Relaxed surfaces of La3Cu4As4O2 (I4/mmm)

Miller indices refer to the conventional cell with roughly a = 4.1 Å, c = 27.9 Å. A slab's termination, or an adsorbate's site, needn't be the most stable one. Unless it was free, the lattice is the bulk crystal's, which may come from another functional.

A (107) slab (16 As, 16 Cu, 12 La and 8 O atoms), relaxed in r2SCAN:
52
Lattice="4.1074 0 0 -2.0537 20.0581 0 0 0 26.0783" pbc="T T F"
O 2.054 7.884 8.187
Cu 2.054 1.967 8.254
As 0 19.561 8.279
As 0 3.061 8.591
As 2.054 11.426 8.716
Cu 0 0.633 8.844
La 2.054 5.618 8.778
Cu 2.054 13.811 8.807
La 0 8.724 8.947
As 0 15.029 8.948
La 2.054 17.433 8.9
Cu 0 12.484 9.46
O 0 6.467 9.57
Cu 0 19.015 10.682
O 2.054 4.993 11.024
Cu 2.054 10.845 11.081
As 0 16.473 11.108
La 2.054 2.634 11.448
As 2.054 19.958 11.392
As 2.054 8.473 11.752
La 2.054 14.294 11.753
La 0 5.793 11.9
As 0 11.982 11.963
Cu 2.054 17.641 12.016
Cu 0 9.538 12.321
O 0 3.465 12.379
O 2.054 1.874 13.7
Cu 0 15.859 13.758
Cu 2.054 7.756 14.062
As 0 13.415 14.115
La 0 19.604 14.178
La 2.054 11.103 14.325
As 2.054 16.924 14.327
La 0 2.705 14.631
As 2.054 5.439 14.687
As 0 8.924 14.97
Cu 2.054 14.551 14.998
O 0 0.346 15.054
Cu 0 6.382 15.396
O 0 18.93 16.509
Cu 0 12.913 16.619
As 0 10.368 17.13
La 0 16.672 17.131
Cu 2.054 4.705 17.235
La 2.054 7.963 17.178
Cu 2.054 11.586 17.271
La 2.054 19.778 17.3
As 2.054 13.971 17.362
As 2.054 2.278 17.487
Cu 0 3.372 17.824
As 0 5.835 17.799
O 2.054 17.512 17.891

A (105) slab (32 As, 32 Cu, 24 La and 16 O atoms), relaxed in r2SCAN:
104
Lattice="8.2149 0 0 -2.0537 17.3522 0 0 0 28.8841" pbc="T T F"
La 0.001 0.293 8.104
Cu 2.056 14.118 8.437
As 0.013 15.405 8.402
As 4.1 15.403 8.403
Cu 6.164 14.166 8.497
O 2.052 8.106 8.773
O 6.163 8.114 8.773
As 2.056 11.761 8.819
As 6.165 11.791 8.809
As -0.004 3.156 9.311
Cu 0.006 12.946 9.318
Cu 4.108 12.946 9.317
La 0.004 9.058 9.425
La 4.103 9.072 9.42
Cu 2.1 2.228 9.74
Cu 6.107 2.223 9.728
La 2.059 5.953 9.702
La 6.155 5.96 9.694
As 4.105 3.395 10.07
As 0.016 17.171 10.248
As 4.093 17.171 10.248
O 0 6.873 10.334
O 4.108 6.915 10.342
Cu 4.106 1.097 10.887
Cu 0.001 1.193 11.02
Cu 6.159 11.558 11.241
La 2.054 15.086 11.218
La 6.161 15.064 11.243
Cu 2.052 11.547 11.261
As 0.001 12.813 11.895
As 4.104 12.812 11.895
O 2.041 5.686 12.004
O 6.174 5.69 11.996
As 2.052 9.268 12.115
As 6.164 9.286 12.098
Cu 4.108 10.448 12.695
Cu 0.002 10.453 12.697
La -0.004 6.667 12.77
La 4.111 6.666 12.757
La 2.083 3.472 12.921
La 6.132 3.459 12.882
Cu -0.024 17.043 12.855
Cu 4.131 17.049 12.86
As 4.105 0.795 13.372
As 0.003 0.861 13.4
O -0.007 4.423 13.586
O 4.115 4.459 13.646
As 0.004 14.688 13.671
As 4.105 14.69 13.672
Cu 6.162 15.944 14.341
La 2.054 12.498 14.44
La 6.161 12.484 14.444
Cu 2.055 15.929 14.362
Cu 2.053 9.037 14.543
Cu 6.16 9.052 14.522
O 6.153 3.17 15.238
As -0.004 10.294 15.213
As 4.109 10.292 15.212
O 2.061 3.207 15.298
As 2.051 6.768 15.484
As 6.163 6.835 15.512
La -0.029 4.158 15.963
La 4.136 4.171 16.002
Cu 0.024 7.939 16.029
Cu 4.083 7.933 16.024
La 2.057 0.962 16.114
La 6.157 0.963 16.127
Cu -0.002 14.529 16.187
Cu 4.107 14.533 16.189
As 2.051 15.696 16.786
As 6.162 15.713 16.769
O 0.013 1.943 16.88
O 4.095 1.939 16.888
As -0.001 12.169 16.99
As 4.111 12.17 16.989
La 2.054 9.918 17.641
Cu 2.055 13.424 17.643
Cu 6.163 13.435 17.623
La 6.16 9.896 17.666
Cu 2.053 6.436 17.864
Cu 6.163 6.533 17.997
O 6.161 0.715 18.542
O 2.054 0.756 18.55
As -0.016 7.811 18.636
As 4.122 7.811 18.637
As 6.163 4.234 18.814
Cu -0.046 5.401 19.144
La -0.005 1.676 19.182
La 4.113 1.67 19.19
Cu 4.162 5.407 19.156
La -0.004 15.924 19.459
La 4.112 15.91 19.464
As 2.058 4.473 19.573
Cu -0.006 12.035 19.566
Cu 4.107 12.036 19.567
As 2.05 13.191 20.075
As 6.159 13.22 20.065
O 2.052 16.867 20.111
O 6.163 16.876 20.111
Cu 2.051 10.816 20.387
Cu 6.159 10.864 20.447
As -0.013 9.577 20.482
As 4.115 9.579 20.481
La 2.052 7.336 20.78

A (103) slab (12 As, 12 Cu, 9 La and 6 O atoms), relaxed in r2SCAN:
39
Lattice="4.1074 0 0 -2.0537 15.2845 0 0 0 26.3814" pbc="T T F"
As 2.054 6.962 7.831
As 0 12.079 7.967
O 2.054 3.194 8.626
Cu 0 7.591 8.61
Cu 2.054 13.031 8.762
La 0 4.246 9.043
La 2.054 10.067 9.171
La 2.054 1.27 9.947
Cu 2.054 6.908 10.294
Cu 0 12.827 10.295
O 0 2.3 10.388
As 0 8.276 10.882
As 2.054 14.01 10.942
As 2.054 4.963 11.697
As 0 10.665 11.707
Cu 0 6.144 12.243
O 2.054 1.456 12.261
Cu 2.054 11.959 12.27
La 0 2.586 12.809
La 2.054 8.662 13.191
La 0 14.737 13.572
O 0 0.583 14.121
Cu 2.054 5.364 14.112
Cu 0 11.179 14.139
As 0 6.658 14.674
As 2.054 12.36 14.684
As 2.054 3.313 15.439
As 0 9.047 15.5
O 0 15.023 15.994
Cu 0 4.497 16.086
Cu 2.054 10.415 16.087
La 0 0.769 16.435
La 2.054 7.256 17.211
La 0 13.078 17.338
Cu 2.054 4.292 17.619
Cu 0 9.733 17.771
O 2.054 14.13 17.756
As 0 5.244 18.414
As 2.054 10.361 18.55

A (1 0 13) slab (24 As, 24 Cu, 18 La and 12 O atoms), relaxed in r2SCAN with the first 29 atoms held:
78
Lattice="4.1074 0 0 -2.0537 30.1406 0 0 0 27.0015" pbc="T T F"
La 2.054 19.394 11.469
As 2.054 10.166 11.557
As 2.054 28.754 11.632
La 2.054 1.034 11.827
As 0 3.455 12.022
As 0 22.042 12.098
La 0 12.814 12.186
Cu 0 5.93 12.321
O 0 15.195 12.304
Cu 0 24.46 12.287
Cu 2.054 22.641 13.24
Cu 2.054 4.11 13.274
O 2.054 13.375 13.257
La 2.054 15.756 13.375
As 2.054 6.528 13.463
As 2.054 25.116 13.539
La 0 27.536 13.733
As 2.054 29.957 13.928
As 0 18.404 14.004
La 0 9.176 14.092
Cu 0 2.291 14.227
O 0 11.556 14.21
Cu 0 20.821 14.193
Cu 2.054 19.002 15.146
Cu 2.054 0.472 15.18
O 2.054 9.737 15.163
La 2.054 12.118 15.281
As 2.054 2.89 15.369
As 2.054 21.477 15.445
As 0 6.219 7.975
As 0 10.801 8.218
As 0 29.248 8.291
La 2.054 8.621 8.359
La 0 20.449 8.515
Cu 2.054 11.884 8.66
O 0 22.632 8.681
Cu 0 13.204 8.839
Cu 2.054 1.343 8.96
As 2.054 14.202 9.345
O 2.054 20.772 9.397
Cu 2.054 29.949 9.362
As 0 2.394 9.621
La 2.054 23.254 9.771
La 2.054 4.794 9.895
As 0 7.18 10.21
O 0 18.842 10.169
As 0 25.707 10.198
La 0 16.376 10.34
Cu 0 9.776 10.441
Cu 0 28.092 10.386
O 2.054 17.073 11.32
Cu 2.054 7.795 11.44
Cu 2.054 26.275 11.357
La 0 23.883 15.578
La 0 5.544 15.912
As 2.054 26.232 15.903
As 0 14.663 16.027
Cu 2.054 28.734 16.12
O 0 7.888 16.166
Cu 0 17.112 16.299
Cu 2.054 15.602 16.718
La 2.054 8.566 17.119
Cu 0 27.003 17.057
O 2.054 6.104 17.216
La 0 20.086 17.32
As 0 29.375 17.261
As 2.054 17.911 17.396
La 0 1.679 17.683
Cu 0 13.056 17.691
As 2.054 22.414 17.9
O 0 4.174 18.004
Cu 2.054 24.964 18.138
As 0 10.798 18.267
Cu 2.054 11.734 18.538
Cu 0 23.484 18.46
O 2.054 2.313 18.769
La 2.054 4.501 18.88
As 0 25.748 19.102
